Relaxed point defects in Al2CS (I-42d)

Each is one defect in a periodic cell, named by the atoms that it adds and removes. Nearby atoms may have rearranged, and its site needn't be the most stable one. Unless it was free, the lattice is the bulk crystal's, which may come from another functional.

Ca in place of one Al atom (Al31C16CaS16, charge -1), loosely relaxed in r2SCAN:
64
Lattice="-10.0302 0 0 0 -10.0302 0 -5.0151 -5.0151 9.6797" pbc="T T T"
Ca -9.101 -8.769 1.186
Al -4.106 -8.778 1.205
Al -5.854 -6.248 1.2
Al -9.126 -3.762 1.206
Al -4.124 -3.762 1.206
Al -5.858 -1.272 1.215
Al -0.919 -1.336 1.155
Al -0.924 -6.184 1.262
S -2.486 -10.027 2.421
C -4.999 -7.522 2.418
S -7.5 -5.009 2.422
S -2.554 -4.97 2.438
C -10.026 -2.521 2.422
C -4.985 -2.525 2.422
S -7.343 -10.162 2.546
C -10.18 -7.282 2.592
Al -8.758 -11.672 3.631
Al -3.747 -11.65 3.624
Al -6.251 -8.412 3.633
Al -3.771 -6.623 3.639
Al -11.282 -3.388 3.64
Al -6.253 -3.391 3.625
Al -11.319 -8.326 3.673
Al -8.813 -6.576 3.686
S -10.026 -10.02 4.814
C -7.523 -7.524 4.824
C -7.508 -2.527 4.845
C -12.534 -12.532 4.851
S -4.988 -10.05 4.851
C -2.559 -7.503 4.879
S -10.049 -4.957 4.894
S -5.017 -5.008 4.857
Al -11.639 -11.272 6.045
Al -6.625 -11.299 6.045
Al -8.402 -8.787 6.028
Al -3.407 -8.788 6.046
Al -6.65 -6.279 6.035
Al -8.421 -3.752 6.042
Al -11.664 -6.263 6.056
Al -3.388 -3.752 6.067
S -9.998 -12.523 7.241
C -12.524 -10.013 7.245
C -7.517 -10.04 7.242
S -5.035 -7.587 7.197
S -10.032 -7.533 7.24
C -7.576 -5.039 7.211
S -5.011 -12.551 7.285
C -12.538 -5.018 7.269
Al -6.305 -14.25 8.417
Al -13.826 -5.973 8.403
Al -11.26 -14.159 8.454
Al -13.772 -10.896 8.461
Al -8.757 -10.921 8.468
Al -6.269 -9.152 8.453
Al -11.269 -9.15 8.465
Al -8.784 -5.919 8.452
S -12.343 -12.402 9.541
C -5.162 -5.263 9.497
S -7.5 -12.546 9.673
C -9.997 -10.014 9.669
C -5.011 -10.021 9.672
S -7.568 -7.57 9.661
S -12.516 -7.533 9.672
C -10.014 -5.021 9.674

Ca in place of one Al atom (Al31C16CaS16, charge +1), loosely relaxed in r2SCAN:
64
Lattice="-10.0302 0 0 0 -10.0302 0 -5.0151 -5.0151 9.6797" pbc="T T T"
C -4.991 -10.031 0.006
S -2.426 -7.547 0.013
C -10.013 -5.001 0.001
Ca -9.547 -8.787 1.21
Al -4.102 -8.781 1.206
Al -5.877 -6.29 1.195
Al -9.098 -3.77 1.214
Al -4.153 -3.766 1.211
Al -0.966 -1.439 1.175
Al -5.875 -1.245 1.228
Al -0.968 -6.099 1.252
S -7.47 -10.086 2.435
S -2.426 -10.018 2.404
C -4.99 -7.537 2.415
S -7.487 -5.013 2.427
C -10.012 -2.537 2.425
C -4.991 -2.507 2.429
S -2.555 -4.974 2.464
C -10.224 -7.219 2.688
Al -8.74 -11.655 3.609
Al -3.742 -11.664 3.641
Al -6.264 -8.437 3.596
Al -6.247 -3.384 3.638
Al -3.792 -6.635 3.651
Al -8.725 -6.536 3.727
Al -11.268 -3.382 3.655
Al -11.345 -8.41 3.772
S -10.014 -10.024 4.831
S -4.992 -10.048 4.832
C -7.493 -7.544 4.83
C -7.512 -2.513 4.839
C -12.52 -12.533 4.856
C -2.569 -7.495 4.905
S -10.044 -4.978 4.877
S -5.009 -5.009 4.861
Al -6.622 -11.291 6.033
Al -8.389 -8.783 6.044
Al -6.628 -6.279 6.023
Al -8.428 -3.737 6.034
Al -11.637 -11.29 6.068
Al -3.407 -8.815 6.068
Al -11.639 -6.262 6.075
Al -3.373 -3.76 6.062
C -7.502 -10.043 7.245
S -5.024 -7.551 7.233
S -10.029 -7.541 7.246
C -7.584 -5.054 7.197
S -5 -12.556 7.277
S -10.006 -12.53 7.272
C -12.529 -10.04 7.266
C -12.505 -5.002 7.271
Al -6.329 -14.177 8.326
Al -6.253 -9.166 8.448
Al -13.724 -6.011 8.377
Al -8.805 -5.914 8.449
Al -11.275 -14.138 8.503
Al -13.755 -10.927 8.497
Al -8.752 -10.916 8.459
Al -11.263 -9.167 8.464
C -5.202 -5.346 9.411
S -7.571 -7.577 9.643
S -12.489 -12.499 9.673
C -10.004 -10.046 9.674
S -12.504 -7.542 9.678

Ca in place of one Al atom (Al31C16CaS16, atomic moments summing to 0.5 μB), loosely relaxed in r2SCAN:
64
Lattice="-10.0302 0 0 0 -10.0302 0 -5.0151 -5.0151 9.6797" pbc="T T T"
S -2.462 -7.54 0.006
C -10.023 -5.006 0.001
C -4.995 -0.005 0.002
Ca -9.328 -8.783 1.197
Al -4.108 -8.782 1.209
Al -5.867 -6.27 1.202
Al -9.115 -3.768 1.212
Al -4.141 -3.766 1.212
Al -0.954 -1.394 1.173
Al -5.867 -1.261 1.222
Al -0.952 -6.141 1.26
S -2.459 -10.024 2.419
C -4.996 -7.53 2.421
S -7.496 -5.01 2.429
C -10.022 -2.53 2.427
C -4.991 -2.516 2.428
S -7.408 -10.125 2.491
S -2.557 -4.975 2.454
C -10.206 -7.241 2.647
Al -8.751 -11.667 3.625
Al -3.747 -11.658 3.635
Al -6.259 -8.426 3.617
Al -6.252 -3.388 3.635
Al -11.332 -8.365 3.728
Al -8.77 -6.552 3.712
Al -3.784 -6.633 3.652
Al -11.279 -3.388 3.651
S -4.994 -10.054 4.844
S -10.022 -10.022 4.823
C -7.512 -7.536 4.828
C -7.512 -2.522 4.846
C -12.53 -12.533 4.857
C -2.568 -7.505 4.897
S -10.049 -4.966 4.891
S -5.017 -5.01 4.863
Al -6.626 -11.297 6.043
Al -8.397 -8.786 6.039
Al -6.643 -6.282 6.031
Al -8.43 -3.747 6.042
Al -11.641 -11.282 6.06
Al -3.412 -8.803 6.06
Al -11.655 -6.266 6.067
Al -3.382 -3.759 6.064
C -7.513 -10.045 7.247
S -5.035 -7.576 7.216
S -10.034 -7.54 7.243
C -7.584 -5.048 7.205
S -5.006 -12.559 7.287
S -10.007 -12.528 7.261
C -12.53 -10.029 7.259
C -12.526 -5.013 7.273
Al -6.326 -14.209 8.369
Al -13.776 -6.005 8.384
Al -8.8 -5.918 8.449
Al -11.271 -14.152 8.482
Al -13.765 -10.914 8.484
Al -8.759 -10.921 8.466
Al -11.268 -9.161 8.467
Al -6.264 -9.162 8.454
C -5.198 -5.323 9.444
S -12.42 -12.458 9.617
C -10.003 -10.031 9.675
S -7.571 -7.573 9.653
S -12.513 -7.541 9.677
